Relaxed point defects in YMoN3 (C2/c)

Each is one defect in a periodic cell, named by the atoms that it adds and removes. Nearby atoms may have rearranged, and its site needn't be the most stable one. Unless it was free, the lattice is the bulk crystal's, which may come from another functional.

N in place of one Mo atom (Mo15N49Y16, charge -1), loosely relaxed in r2SCAN:
80
Lattice="-10.9265 0 -0.0175 -2.2058 9.3969 5.7953 2.2058 9.3969 -5.7953" pbc="T T T"
N -4.774 9.233 -5.628
N -7.762 8.459 -5.048
Mo -1.406 8.478 -4.509
Y -3.485 11.079 -4.49
Y 1.654 10.215 -4.404
Mo -6.063 8.547 -4.343
N 0.332 8.349 -3.91
N -5.549 6.972 -3.772
N -0.01 11.69 -3.832
N -2.556 9.321 -3.228
N -5.975 9.516 -2.725
N -8.498 13.902 -2.72
N -0.711 4.671 -2.549
N -0.702 14.036 -2.501
N -8.63 7.195 -2.203
N -8.9 10.431 -2.112
N -3.326 11.748 -2.147
N -3.592 15.126 -1.989
N -3.556 5.818 -1.943
Y -10.203 3.027 -1.576
Y -10.331 8.549 -1.561
Mo -2.57 10.242 -1.584
Mo -8.187 5.601 -1.475
Y -10.182 12.337 -1.518
Y -4.992 3.961 -1.42
Y -5.093 7.525 -1.387
Mo -7.205 10.22 -1.424
Y -4.976 13.244 -1.354
Mo -8.214 15.014 -1.371
Mo -1.84 5.609 -1.284
Mo -1.863 15.01 -1.323
N -0.868 10.508 -0.954
N -1.129 16.579 -0.979
N -6.569 2.382 -0.855
N -1.1 7.15 -0.939
N -6.409 5.716 -0.785
N -6.631 11.771 -0.843
N -6.384 15.042 -0.804
N -3.771 9.364 -0.357
N -9.448 5.062 -0.323
N -9.495 14.41 0.016
N -7.029 9.216 0.177
N -1.712 4.786 0.41
N -1.767 14.223 0.373
N -9.984 8.396 0.775
N -9.764 11.7 0.768
N -9.541 2.403 0.934
N -4.627 3.682 0.904
N -4.642 12.986 0.899
N -4.324 16.318 0.85
N -4.433 6.991 0.957
Mo -3.662 8.54 1.33
Y -0.516 10.222 1.348
Y -11.266 15.963 1.344
N -8.626 2.924 1.439
Y -11.091 6.366 1.394
Y -6.071 5.549 1.456
Mo -8.295 8.516 1.458
Y -6.135 11.257 1.497
Mo -9.277 13.247 1.477
Y -6.044 14.912 1.493
Mo -2.915 3.868 1.593
Mo -2.928 13.262 1.567
N -7.647 3.396 1.914
N -1.94 8.336 1.907
N -2.135 11.747 1.975
N -7.814 6.928 2.054
N -7.523 13.092 2.063
N -4.793 9.512 2.579
N -10.555 13.816 2.801
N -8.157 9.528 3.052
N -10.804 7.197 3.66
N -11.098 10.475 3.722
N -5.489 11.874 3.826
Y -1.615 8.603 4.218
Mo -4.749 10.348 4.257
Y -7.331 7.463 4.392
Mo -9.39 10.242 4.357
N -3.019 10.591 4.902
N -6.012 9.478 5.505

N in place of one Mo atom (Mo15N49Y16, charge -3), loosely relaxed in r2SCAN:
80
Lattice="-10.9265 0 -0.0175 -2.2058 9.3969 5.7953 2.2058 9.3969 -5.7953" pbc="T T T"
N -4.768 9.209 -5.651
N -7.741 8.444 -5.094
Mo -1.39 8.529 -4.553
Y -9.016 10.389 -4.47
Mo -6.057 8.56 -4.359
Y -3.844 11.174 -4.364
N 0.333 8.375 -3.931
N 0.083 11.711 -3.857
N -5.532 6.988 -3.782
N -2.556 9.451 -3.321
N -5.926 9.51 -2.714
N -8.578 13.881 -2.626
N -0.731 4.592 -2.485
N -0.747 13.951 -2.448
N -8.521 7.254 -2.277
N -8.859 10.418 -2.101
N -3.318 11.772 -1.995
N -3.617 15.13 -1.967
N -3.573 5.797 -1.928
Y -10.291 8.545 -1.624
Mo -2.537 10.235 -1.617
Y -10.115 3.005 -1.486
Mo -8.2 5.647 -1.513
Y -10.145 12.331 -1.519
Y -4.98 3.921 -1.369
Y -5.136 7.488 -1.377
Mo -7.172 10.199 -1.423
Y -5.064 13.215 -1.445
Mo -1.848 5.603 -1.268
Mo -8.244 15.036 -1.335
Mo -1.893 14.976 -1.303
N -1.091 7.149 -0.996
N -0.823 10.469 -0.983
N -1.11 16.537 -1.015
N -6.609 2.382 -0.872
N -6.441 5.673 -0.77
N -6.644 11.74 -0.775
N -6.42 15.034 -0.776
N -9.515 5.261 -0.383
N -3.718 9.252 -0.426
N -9.508 14.467 0.082
N -7.002 9.16 0.166
N -1.798 14.257 0.423
N -1.759 4.843 0.458
N -9.963 8.397 0.75
N -9.767 11.717 0.774
N -9.399 2.375 0.914
N -4.655 3.606 0.944
N -4.656 12.978 0.934
N -4.359 16.362 0.914
N -4.481 6.956 0.986
Mo -3.643 8.485 1.283
Y -0.511 10.201 1.314
Y -11.283 16.013 1.303
N -8.829 3.416 1.443
Y -11.038 6.335 1.387
Y -6.184 5.444 1.484
Mo -8.284 8.514 1.452
Y -6.152 11.26 1.518
Mo -9.298 13.26 1.504
Y -6.038 14.895 1.501
Mo -2.934 3.838 1.618
Mo -2.94 13.228 1.603
N -1.915 8.273 1.876
N -2.133 11.709 1.949
N -7.63 3.38 2.025
N -7.833 6.932 2.082
N -7.551 13.099 2.102
N -4.74 9.54 2.502
N -10.591 13.787 2.831
N -8.134 9.56 3.025
N -10.769 7.209 3.653
N -11.082 10.433 3.672
N -5.503 11.828 3.838
Y -1.611 8.583 4.181
Mo -4.694 10.309 4.208
Mo -9.385 10.231 4.34
Y -7.329 7.46 4.412
N -2.965 10.572 4.857
N -5.92 9.315 5.341

N in place of one Mo atom (Mo15N49Y16, charge +2, atomic moments summing to 0.7 μB), loosely relaxed in r2SCAN:
80
Lattice="-10.9265 0 -0.0175 -2.2058 9.3969 5.7953 2.2058 9.3969 -5.7953" pbc="T T T"
N -4.972 9.388 -5.511
N -7.876 8.345 -4.871
Mo -1.516 8.534 -4.39
Y -3.792 11.195 -4.389
Y 1.568 10.128 -4.273
Mo -6.149 8.513 -4.242
N -5.487 6.959 -3.768
N -0.06 11.659 -3.787
N 0.211 8.383 -3.733
N -2.781 9.276 -3.124
N -0.514 4.778 -2.711
N -0.471 14.182 -2.698
N -6.047 9.448 -2.621
N -3.309 11.788 -2.113
N -3.45 15.128 -2.063
N -3.473 5.741 -2.022
N -8.962 10.477 -2.032
N -8.824 6.974 -1.937
Y 0.357 2.767 -1.586
Mo -8.013 5.437 -1.602
Mo -7.927 14.89 -1.578
Y -4.89 3.856 -1.462
Mo -2.663 10.247 -1.516
Mo -1.753 5.554 -1.408
Y -4.896 7.537 -1.45
Y -10.382 8.557 -1.404
Mo -7.246 10.295 -1.353
Y 0.449 12.2 -1.448
Y -4.836 13.292 -1.379
Mo -1.728 14.962 -1.428
N -6.593 2.426 -0.88
N -6.327 5.734 -0.926
N -1.145 7.107 -0.862
N -0.951 10.426 -0.872
N -6.563 11.85 -0.902
N -6.291 15.207 -0.879
N -1.143 16.513 -0.86
N -9.087 4.269 -0.48
N -9.136 13.984 -0.429
N -3.861 9.469 -0.214
N -1.644 4.602 0.207
N -1.63 13.977 0.174
N -7.159 9.395 0.29
N -9.537 3.551 0.473
N -4.628 3.654 0.904
N -4.355 6.963 0.889
N -10.096 8.323 0.912
N -9.806 11.629 0.87
N -4.589 13.074 0.883
N -4.284 16.365 0.87
Mo -9.089 13.181 1.287
Y -6.04 5.538 1.405
Y -0.646 6.547 1.438
Mo -3.732 8.52 1.416
Y -5.966 11.235 1.449
Mo -2.879 3.825 1.492
Mo -8.37 8.535 1.542
Y -0.58 10.197 1.471
Mo -2.86 13.233 1.465
Y -6.004 14.929 1.468
Y -0.639 15.925 1.484
N -9.005 3.998 1.818
N -7.686 6.988 2.012
N -2.301 11.643 1.98
N -7.396 12.997 2.005
N -7.785 3.775 2.106
N -2.013 8.328 2.053
N -9.979 4.6 2.447
N -10.281 14.131 2.444
N -4.948 9.3 2.711
N -8.246 9.425 3.194
N -10.904 6.994 3.723
N -11.206 10.457 3.794
N -5.341 11.829 3.808
Y -7.025 7.576 4.308
Mo -4.789 10.253 4.331
Y -12.552 8.521 4.373
Mo -9.472 10.275 4.424
N -3.063 10.395 5.014
N -6.057 9.506 5.591

N in place of one Mo atom (Mo15N49Y16, charge +4, atomic moments summing to 0.7 μB), loosely relaxed in r2SCAN:
80
Lattice="-10.9265 0 -0.0175 -2.2058 9.3969 5.7953 2.2058 9.3969 -5.7953" pbc="T T T"
N -5.021 9.459 -5.446
N -7.901 8.32 -4.825
Y -3.441 11.066 -4.535
Mo -1.525 8.453 -4.325
Mo -6.168 8.518 -4.194
Y 1.544 10.086 -4.203
N -5.441 6.97 -3.8
N -0.092 11.661 -3.774
N 0.205 8.346 -3.683
N -2.772 9.113 -3.013
N -0.492 4.836 -2.813
N -6.114 9.347 -2.525
N -3.271 11.73 -2.221
N -3.432 5.714 -2.072
N -3.422 15.099 -2.106
N -8.998 10.493 -1.99
N -8.809 6.981 -1.849
Y -0.124 2.692 -1.629
Mo -7.935 5.498 -1.64
Mo -7.977 14.914 -1.555
Y -4.845 3.857 -1.502
Mo -1.715 5.575 -1.48
Y -4.774 7.565 -1.499
Mo -2.684 10.229 -1.474
Mo -1.679 14.96 -1.507
Y 0.377 12.215 -1.418
Y -4.749 13.243 -1.387
Y -10.42 8.593 -1.334
Mo -7.28 10.294 -1.308
N -6.243 5.765 -0.967
N -6.562 2.456 -0.872
N -6.517 11.844 -0.948
N -6.309 15.189 -0.922
N -1.198 7.136 -0.848
N -0.982 10.432 -0.819
N -1.156 16.49 -0.843
N -9.052 4.193 -0.536
N -9.149 14.002 -0.429
N -3.991 0.18 -0.067
N -3.923 9.585 -0.135
N -1.559 13.885 0.046
N -9.56 3.335 0.066
N -1.533 4.516 0.086
N -7.24 9.484 0.375
N -4.55 3.715 0.848
N -4.217 6.996 0.845
N -4.554 13.095 0.815
N -4.225 16.303 0.824
N -9.806 11.664 0.906
N -10.154 8.321 0.962
Mo -9.049 13.193 1.285
Mo -2.803 3.837 1.416
Y -5.918 5.644 1.359
Y -0.846 6.661 1.439
Y -5.904 11.231 1.409
Mo -2.82 13.259 1.365
Y -5.987 14.918 1.426
Mo -3.77 8.578 1.467
Y -11.498 10.25 1.534
Y -0.672 15.913 1.472
Mo -8.422 8.534 1.591
N -2.364 11.658 1.941
N -7.749 3.823 2.004
N -7.67 6.987 1.996
N -7.351 12.983 1.979
N -2.058 8.449 2.12
N -8.84 4.172 2.231
N -9.967 4.517 2.416
N -10.209 14.21 2.427
N -5.065 9.2 2.787
N -2.587 4.88 2.985
N -8.378 9.368 3.263
N -10.929 7.003 3.727
N -5.212 11.816 3.809
N -11.297 10.53 3.893
Y -7.044 7.558 4.28
Y -12.56 8.537 4.445
Mo -4.901 10.185 4.398
Mo -9.549 10.321 4.486
N -3.191 10.236 5.075

N in place of one Mo atom (Mo15N49Y16, charge -2, atomic moments summing to 0.7 μB), loosely relaxed in r2SCAN:
80
Lattice="-10.9265 0 -0.0175 -2.2058 9.3969 5.7953 2.2058 9.3969 -5.7953" pbc="T T T"
N -4.766 9.208 -5.654
N -7.745 8.443 -5.075
Mo -1.393 8.521 -4.544
Y -9.151 10.291 -4.452
Mo -6.056 8.554 -4.36
Y -3.747 11.149 -4.388
N 0.341 8.387 -3.93
N -5.536 6.989 -3.765
N 0.051 11.703 -3.848
N -2.554 9.423 -3.295
N -5.938 9.544 -2.746
N -8.542 13.886 -2.659
N -0.724 4.622 -2.509
N -0.729 13.983 -2.467
N -8.579 7.21 -2.238
N -8.87 10.421 -2.111
N -3.322 11.772 -2.04
N -3.611 15.131 -1.97
N -3.57 5.807 -1.927
Y -10.307 8.551 -1.597
Mo -2.544 10.244 -1.606
Y -10.152 3.002 -1.534
Mo -8.2 5.615 -1.48
Y -10.15 12.338 -1.52
Y -4.987 3.932 -1.383
Y -5.124 7.505 -1.381
Mo -7.179 10.214 -1.433
Y -5.033 13.237 -1.394
Mo -1.847 5.605 -1.272
Mo -8.233 15.03 -1.347
Mo -1.883 14.987 -1.308
N -1.088 7.147 -0.975
N -0.835 10.488 -0.972
N -1.118 16.549 -1
N -6.603 2.383 -0.858
N -6.433 5.688 -0.773
N -6.647 11.759 -0.802
N -6.411 15.044 -0.779
N -3.733 9.288 -0.411
N -9.483 5.17 -0.32
N -9.505 14.454 0.062
N -7.007 9.177 0.152
N -1.745 4.821 0.441
N -1.786 14.243 0.408
N -9.965 8.399 0.758
N -9.757 11.715 0.772
N -9.427 2.323 0.884
N -4.652 3.629 0.938
N -4.655 12.983 0.919
N -4.341 16.353 0.905
N -4.466 6.97 0.976
Mo -3.649 8.507 1.293
Y -0.508 10.21 1.327
Y -11.276 15.988 1.324
N -8.763 3.214 1.44
Y -11.055 6.345 1.387
Mo -8.281 8.521 1.448
Y -6.137 5.488 1.48
Y -6.156 11.263 1.508
Mo -9.29 13.258 1.498
Y -6.042 14.908 1.505
Mo -2.93 3.847 1.611
Mo -2.937 13.241 1.59
N -1.924 8.302 1.887
N -7.625 3.383 1.988
N -2.132 11.725 1.964
N -7.818 6.941 2.076
N -7.543 13.105 2.092
N -4.76 9.538 2.516
N -10.578 13.787 2.832
N -8.137 9.566 3.022
N -10.777 7.204 3.654
N -11.085 10.442 3.687
N -5.501 11.845 3.832
Y -1.61 8.584 4.192
Mo -4.714 10.322 4.215
Mo -9.384 10.237 4.341
Y -7.332 7.471 4.406
N -2.985 10.576 4.87
N -5.949 9.356 5.378

Y in place of one N atom (Mo16N47Y17, charge +2), loosely relaxed in r2SCAN:
80
Lattice="-10.9265 0 -0.0175 -2.2058 9.3969 5.7953 2.2058 9.3969 -5.7953" pbc="T T T"
N -4.905 9.284 -5.556
N -7.929 8.45 -4.96
Mo -6.194 8.269 -4.484
Mo -1.55 8.537 -4.405
Y 1.519 10.242 -4.407
Y -3.671 11.216 -4.431
N 0.169 8.41 -3.753
N 0.333 12.055 -3.329
N -2.771 9.343 -3.141
N -0.601 4.764 -2.674
N -5.947 9.005 -2.728
Y -8.377 12.659 -2.262
N -3.5 5.731 -2.076
N -8.654 7.146 -2.095
N -8.727 10.293 -2.132
N -3.596 15.266 -2.033
N -2.903 11.923 -1.877
Mo -8.01 5.572 -1.634
Y 0.509 2.895 -1.482
Y -4.91 3.823 -1.521
Y -10.326 8.609 -1.471
Mo -7.063 10.006 -1.495
Mo -2.62 10.216 -1.472
Y -4.824 13.28 -1.52
Mo -1.778 5.588 -1.391
Y -4.818 7.454 -1.355
Mo -1.898 15.241 -1.389
N -6.513 11.706 -1.201
N -1.155 7.157 -0.965
Y -0.434 12.484 -1.05
N -6.529 2.38 -0.877
N -6.294 5.7 -0.913
N -6.374 15.095 -0.928
N -0.941 10.267 -0.795
Mo -8.154 15.52 -0.781
N -1.321 16.799 -0.82
N -9.382 13.979 -0.525
N -9.298 4.781 -0.442
N -3.942 9.536 -0.232
N -7.041 9.287 0.239
N -1.675 14.15 0.178
N -1.586 4.741 0.311
N -4.269 6.988 0.848
N -10.019 8.353 0.818
N -9.942 11.727 0.826
N -4.568 13.013 0.809
N -4.363 16.372 0.843
N -4.382 3.562 0.852
N -9.926 2.45 1.137
Mo -8.863 3.86 1.128
Mo -9.172 13.234 1.261
Y -5.908 5.519 1.433
Y -11.448 6.66 1.409
Mo -3.716 8.576 1.379
Y -5.971 11.204 1.367
Y -5.951 14.811 1.424
N -8.08 15.867 1.368
Mo -8.301 8.488 1.48
Y -11.406 10.156 1.517
Mo -2.866 13.27 1.468
Y -0.604 16.025 1.466
Mo -2.768 3.985 1.596
N -7.696 6.914 1.948
N -2.148 11.739 1.915
N -7.448 12.935 1.912
N -7.222 3.613 1.976
N -1.989 8.417 1.97
N -10.38 14.082 2.525
N -4.945 9.312 2.652
N -2.974 5.1 3.085
N -8.277 9.403 3.126
N -11.034 7.026 3.627
N -5.419 11.816 3.672
N -11.178 10.476 3.823
Y -7.229 7.56 4.341
Y -1.692 8.606 4.298
Mo -4.833 10.28 4.266
Mo -9.443 10.243 4.428
N -3.115 10.535 4.903
N -6.056 9.585 5.622

Y in place of one N atom (Mo16N47Y17, charge +4), loosely relaxed in r2SCAN:
80
Lattice="-10.9265 0 -0.0175 -2.2058 9.3969 5.7953 2.2058 9.3969 -5.7953" pbc="T T T"
N -4.874 9.258 -5.57
N -7.871 8.41 -4.906
Y 1.503 10.164 -4.476
Mo -1.501 8.492 -4.369
Y -3.734 11.148 -4.383
Mo -6.109 8.445 -4.326
N -7.733 11.717 -4.236
N -5.57 6.837 -3.881
N 0.221 8.383 -3.691
N 0.201 11.812 -3.26
N -2.821 9.184 -3.135
N -0.582 4.711 -2.657
N -5.834 9.301 -2.669
N -0.637 14.381 -2.664
Y -8.804 12.455 -2.065
N -3.524 15.205 -2.083
N -3.474 5.635 -2.034
N -8.698 7.009 -2.004
N -3.036 11.771 -1.859
Y 0.537 2.852 -1.611
Mo -8.016 5.43 -1.62
Mo -7.85 15.291 -1.55
Y -4.901 3.76 -1.505
Y -4.882 7.398 -1.471
Mo -2.738 10.036 -1.465
Mo -7.043 10.052 -1.457
Y -4.853 13.273 -1.49
Y 0.509 8.435 -1.402
Mo -1.833 15.245 -1.434
Mo -1.782 5.458 -1.346
N -6.703 11.752 -1.097
Y -0.857 12.356 -1.057
N -6.319 5.625 -0.935
N -1.156 7.02 -0.855
N -6.159 15.268 -0.891
N -1.298 16.821 -0.863
N -6.527 2.329 -0.834
N -1.066 10.106 -0.792
N -9.183 4.455 -0.403
N -9.014 14.287 -0.43
N -4.019 9.392 -0.206
N -7.099 9.255 0.185
N -1.722 14.197 0.156
N -1.597 4.555 0.332
N -9.915 11.813 0.361
N -4.614 12.996 0.824
N -4.416 3.517 0.916
N -4.234 6.871 0.875
N -10.04 8.289 0.857
N -4.23 16.319 0.872
Mo -9.162 13.253 1.159
Mo -9.051 3.844 1.383
Y -5.952 5.467 1.398
Mo -3.734 8.468 1.409
Y -6.02 11.169 1.404
Mo -2.905 13.303 1.446
Y -5.992 14.888 1.414
Y -0.634 6.607 1.471
Mo -8.307 8.461 1.476
Y -11.341 10.148 1.48
Y -0.56 16.023 1.471
Mo -2.778 3.837 1.634
N -2.075 11.785 1.761
N -7.526 12.92 1.908
N -7.333 3.591 1.985
N -7.667 6.911 1.962
N -1.99 8.412 2.025
N -10.351 14.032 2.448
N -10.138 4.903 2.613
N -4.985 9.215 2.69
N -8.207 9.464 3.069
N -5.414 11.764 3.661
N -10.72 7.446 3.754
N -11.129 10.513 3.765
Y -7.006 7.639 4.3
Y -12.564 8.642 4.328
Mo -4.794 10.241 4.261
Mo -9.412 10.208 4.402
N -3.059 10.528 4.888
N -5.956 9.554 5.653

Y in place of one N atom (Mo16N47Y17, charge +6), loosely relaxed in r2SCAN:
80
Lattice="-10.9265 0 -0.0175 -2.2058 9.3969 5.7953 2.2058 9.3969 -5.7953" pbc="T T T"
N -4.87 9.321 -5.488
N -7.888 8.393 -4.843
Mo -6.112 8.36 -4.357
Y 1.454 10.111 -4.416
Y -3.621 11.248 -4.366
Mo -1.601 8.516 -4.3
N 0.123 8.353 -3.661
N 0.247 11.927 -3.29
N -2.851 9.189 -2.936
N -0.474 4.852 -2.702
N -5.955 8.97 -2.514
Y -8.636 12.286 -2.343
N -3.419 5.545 -2.115
N -8.756 10.067 -2.112
N -3.442 15.337 -2.113
N -2.885 11.924 -1.919
N -8.586 7.292 -1.825
Mo -7.865 5.579 -1.616
Mo -7.865 15.174 -1.576
Y 0.521 2.901 -1.471
Y -4.856 3.751 -1.532
Mo -7.528 8.914 -1.528
Y -4.579 13.489 -1.525
Mo -1.748 15.292 -1.451
Mo -1.741 5.48 -1.394
Y -4.43 7.481 -1.442
Y 0.295 8.514 -1.367
Mo -2.694 10.235 -1.361
N -6.184 5.727 -1.003
Y -0.554 12.457 -1.025
N -6.149 15.173 -0.95
N -6.515 2.405 -0.78
N -1.386 7.107 -0.826
N -1.242 16.818 -0.758
N -1.015 10.266 -0.696
N -9.043 13.924 -0.674
N -9.002 4.564 -0.478
N -3.972 9.633 -0.055
N -3.791 0.252 -0.021
N -1.688 14.167 0.107
N -7.143 9.383 0.22
N -1.498 4.552 0.267
N -4.162 6.984 0.821
N -9.972 11.84 0.768
N -4.542 12.966 0.763
N -4.373 3.63 0.88
N -10.076 8.315 0.885
N -4.32 16.375 0.851
Mo -9.073 13.295 1.167
N -9.879 2.427 1.325
Mo -8.936 3.935 1.305
Y -5.88 5.595 1.361
Y -5.948 14.812 1.359
Y -0.683 6.625 1.524
Mo -8.348 8.522 1.526
Mo -3.711 8.559 1.488
Y -5.863 11.088 1.474
Mo -2.844 13.302 1.455
Y -0.678 16.031 1.486
N -7.832 16.089 1.525
Mo -2.723 3.938 1.586
Y -11.358 10.184 1.6
N -7.423 12.868 1.829
N -7.653 6.971 1.948
N -2.098 11.8 1.92
N -7.268 3.652 2.04
N -1.993 8.457 2.115
N -10.066 4.921 2.521
N -10.192 14.276 2.463
N -4.99 9.181 2.795
N -2.76 5.149 3.037
N -8.261 9.469 3.144
N -5.376 11.758 3.669
N -10.788 7.331 3.821
N -11.144 10.549 3.891
Y -7.07 7.678 4.324
Y -12.541 8.667 4.397
Mo -4.803 10.247 4.353
Mo -9.418 10.275 4.488
N -3.079 10.525 4.94

Y in place of one N atom (Mo16N47Y17, charge +3, atomic moments summing to 0.9 μB), loosely relaxed in r2SCAN:
80
Lattice="-10.9265 0 -0.0175 -2.2058 9.3969 5.7953 2.2058 9.3969 -5.7953" pbc="T T T"
N -5.027 9.431 -5.456
N -7.982 8.481 -4.922
Mo -6.252 8.444 -4.371
Mo -1.619 8.538 -4.378
Y 1.444 10.226 -4.374
Y -3.629 11.243 -4.441
N 0.091 8.404 -3.711
N 0.297 12.028 -3.348
N -2.847 9.274 -3.077
N -0.561 4.842 -2.741
N -5.984 8.926 -2.591
Y -8.322 12.563 -2.353
N -3.463 5.704 -2.107
N -8.689 7.149 -2.059
N -8.769 10.289 -2.076
N -3.55 15.209 -2.068
N -2.874 11.908 -1.924
Mo -7.957 5.597 -1.7
Y -4.798 13.226 -1.557
Y 0.417 2.884 -1.484
Y -4.895 3.836 -1.535
Mo -1.746 5.585 -1.409
Y -10.368 8.585 -1.427
Mo -7.119 9.953 -1.403
Mo -2.638 10.216 -1.44
Mo -1.847 15.209 -1.433
Y -4.687 7.472 -1.332
N -6.5 11.633 -1.21
Y -0.403 12.45 -1.093
N -6.386 14.941 -1.051
N -6.252 5.752 -0.965
N -6.511 2.399 -0.9
N -1.216 7.167 -0.904
N -0.956 10.259 -0.776
N -1.336 16.773 -0.808
N -9.251 13.857 -0.67
Mo -8.104 15.45 -0.748
N -9.203 4.664 -0.56
N -3.889 0.27 -0.088
N -3.94 9.579 -0.145
N -1.622 14.103 0.124
N -1.529 4.683 0.261
N -7.104 9.334 0.347
N -4.367 3.614 0.825
N -4.541 13.027 0.78
N -4.397 16.39 0.766
N -4.245 6.987 0.877
N -10.084 8.326 0.87
N -9.974 11.743 0.852
N -9.958 2.447 1.148
Mo -8.849 3.815 1.058
N -7.892 16.086 1.064
Mo -9.138 13.241 1.189
Y -5.929 5.529 1.398
Mo -3.73 8.574 1.447
Y -5.92 11.19 1.357
Mo -2.837 13.279 1.431
Y -5.9 14.815 1.406
Y -0.587 6.65 1.495
Mo -8.363 8.472 1.539
Y -11.437 10.167 1.548
Y -0.699 16.046 1.473
Mo -2.739 3.986 1.56
N -7.437 12.952 1.847
N -7.227 3.609 1.945
N -2.18 11.743 1.942
N -7.701 6.902 1.955
N -2.005 8.408 2.051
N -10.267 14.238 2.378
N -4.991 9.259 2.726
N -2.86 5.139 3.041
N -8.333 9.337 3.196
N -5.41 11.825 3.654
N -10.933 7.137 3.774
N -11.217 10.516 3.84
Y -7.174 7.516 4.278
Mo -4.878 10.289 4.305
Y -1.726 8.646 4.357
Mo -9.487 10.278 4.458
N -3.161 10.516 4.937

Y in place of one N atom (Mo16N47Y17, charge +5, atomic moments summing to 0.9 μB), loosely relaxed in r2SCAN:
80
Lattice="-10.9265 0 -0.0175 -2.2058 9.3969 5.7953 2.2058 9.3969 -5.7953" pbc="T T T"
N -4.863 9.328 -5.489
N -7.889 8.391 -4.85
Mo -6.104 8.363 -4.351
Y 1.47 10.114 -4.413
Y -3.615 11.245 -4.375
Mo -1.583 8.511 -4.302
N 0.138 8.344 -3.66
N 0.258 11.942 -3.3
N -2.839 9.185 -2.948
N -0.474 4.847 -2.692
N -5.938 8.974 -2.522
Y -8.612 12.314 -2.373
N -3.408 5.55 -2.114
N -8.773 10.094 -2.099
N -3.445 15.324 -2.108
N -2.893 11.913 -1.921
N -8.538 7.326 -1.808
Mo -7.856 5.574 -1.617
Mo -7.877 15.177 -1.557
Y -4.86 3.758 -1.548
Mo -7.526 8.953 -1.53
Y -4.592 13.48 -1.532
Y 0.516 2.898 -1.442
Mo -1.734 5.482 -1.384
Y -4.443 7.473 -1.447
Y 0.319 8.508 -1.356
Mo -2.693 10.227 -1.37
Mo -1.752 15.274 -1.442
N -6.163 5.724 -0.996
Y -0.54 12.452 -1.025
N -6.153 15.17 -0.945
N -6.519 2.408 -0.788
N -1.367 7.105 -0.823
N -1.247 16.804 -0.756
N -1.016 10.257 -0.701
N -9.094 13.932 -0.672
N -9.031 4.605 -0.47
N -3.969 9.631 -0.06
N -3.793 0.241 -0.027
N -1.691 14.156 0.12
N -7.141 9.425 0.236
N -1.499 4.553 0.274
N -4.172 6.982 0.819
N -10.008 11.825 0.786
N -4.543 12.962 0.76
N -4.373 3.627 0.873
N -10.088 8.324 0.9
N -4.309 16.372 0.853
Mo -9.089 13.275 1.162
N -9.904 2.421 1.263
Mo -8.938 3.931 1.302
Y -5.88 5.585 1.355
Y -5.944 14.807 1.359
Y -0.666 6.63 1.536
Mo -8.347 8.53 1.517
Mo -3.723 8.556 1.482
Y -5.873 11.102 1.489
Mo -2.852 13.292 1.469
Y -0.646 16.024 1.482
N -7.813 16.094 1.522
Mo -2.728 3.941 1.589
Y -11.38 10.175 1.601
N -7.411 12.877 1.826
N -7.639 6.984 1.936
N -2.122 11.787 1.944
N -7.262 3.64 2.034
N -2.014 8.448 2.113
N -10.045 4.938 2.526
N -10.19 14.279 2.451
N -4.998 9.176 2.796
N -2.769 5.153 3.042
N -8.261 9.466 3.146
N -5.377 11.757 3.68
N -10.806 7.33 3.793
N -11.148 10.542 3.894
Y -7.069 7.667 4.319
Y -12.541 8.653 4.402
Mo -4.807 10.242 4.351
Mo -9.419 10.275 4.485
N -3.085 10.514 4.937

Y in place of one Mo atom (Mo15N48Y17, charge -3), loosely relaxed in r2SCAN:
80
Lattice="-10.9265 0 -0.0175 -2.2058 9.3969 5.7953 2.2058 9.3969 -5.7953" pbc="T T T"
N -4.838 9.253 -5.619
N -7.776 8.339 -5.005
Mo -1.453 8.493 -4.507
Y -9.175 10.26 -4.518
Mo -6.088 8.547 -4.329
Y -3.849 11.316 -4.318
N 0.255 8.264 -3.871
N -5.505 6.979 -3.779
N 0.061 11.696 -3.825
N -2.606 9.444 -3.297
N -8.626 13.971 -2.754
N -5.937 9.465 -2.678
N -0.649 4.62 -2.509
N -0.696 14.041 -2.523
N -8.604 7.147 -2.156
N -8.876 10.425 -2.124
N -3.523 5.767 -1.972
N -3.141 11.808 -1.885
N -3.531 15.246 -1.937
Y -10.303 8.549 -1.583
Mo -2.486 10.227 -1.585
Y -10.171 2.825 -1.457
Mo -8.139 5.564 -1.463
Y -10.199 12.304 -1.542
Y -4.945 3.897 -1.406
Y -5.027 7.485 -1.425
Mo -7.186 10.239 -1.44
Y -4.845 13.269 -1.409
Mo -8.227 15.054 -1.36
Mo -1.796 5.587 -1.31
Mo -1.822 15.006 -1.299
N -0.76 10.431 -0.973
N -6.595 2.405 -0.893
N -1.098 7.155 -0.948
N -6.597 11.81 -0.912
N -1.054 16.545 -0.94
N -6.383 5.69 -0.804
N -6.43 15.042 -0.845
N -3.724 9.312 -0.396
N -9.387 5.001 -0.266
N -9.479 14.44 0.018
N -7.07 9.283 0.193
N -1.696 4.804 0.396
N -1.763 14.184 0.387
N -9.759 2.056 0.581
N -9.752 11.712 0.747
N -10 8.38 0.794
N -4.555 3.604 0.865
N -4.338 6.952 0.902
N -4.417 16.344 0.894
N -4.646 12.996 0.965
Mo -3.649 8.515 1.29
Y -11.423 10.23 1.325
Y -11.387 6.591 1.445
Y -11.317 15.934 1.381
Y -6.037 5.456 1.52
Mo -8.302 8.511 1.471
Y -6.14 11.267 1.456
Mo -9.26 13.253 1.463
Y -6.047 14.888 1.48
Y -9.236 3.797 1.616
Mo -2.88 3.841 1.576
Mo -2.921 13.208 1.598
N -2.192 11.65 1.92
N -7.764 6.933 2.028
N -1.923 8.337 1.955
N -7.524 13.091 2.052
N -7.172 3.654 2.19
N -4.897 9.425 2.458
N -10.516 13.839 2.779
N -8.159 9.485 3.082
N -11.058 10.412 3.619
N -10.807 7.242 3.72
N -5.545 11.787 3.755
Mo -4.811 10.232 4.152
Y -12.535 8.639 4.262
Y -7.303 7.495 4.391
Mo -9.396 10.241 4.368
N -3.102 10.454 4.741
N -5.973 9.305 5.393
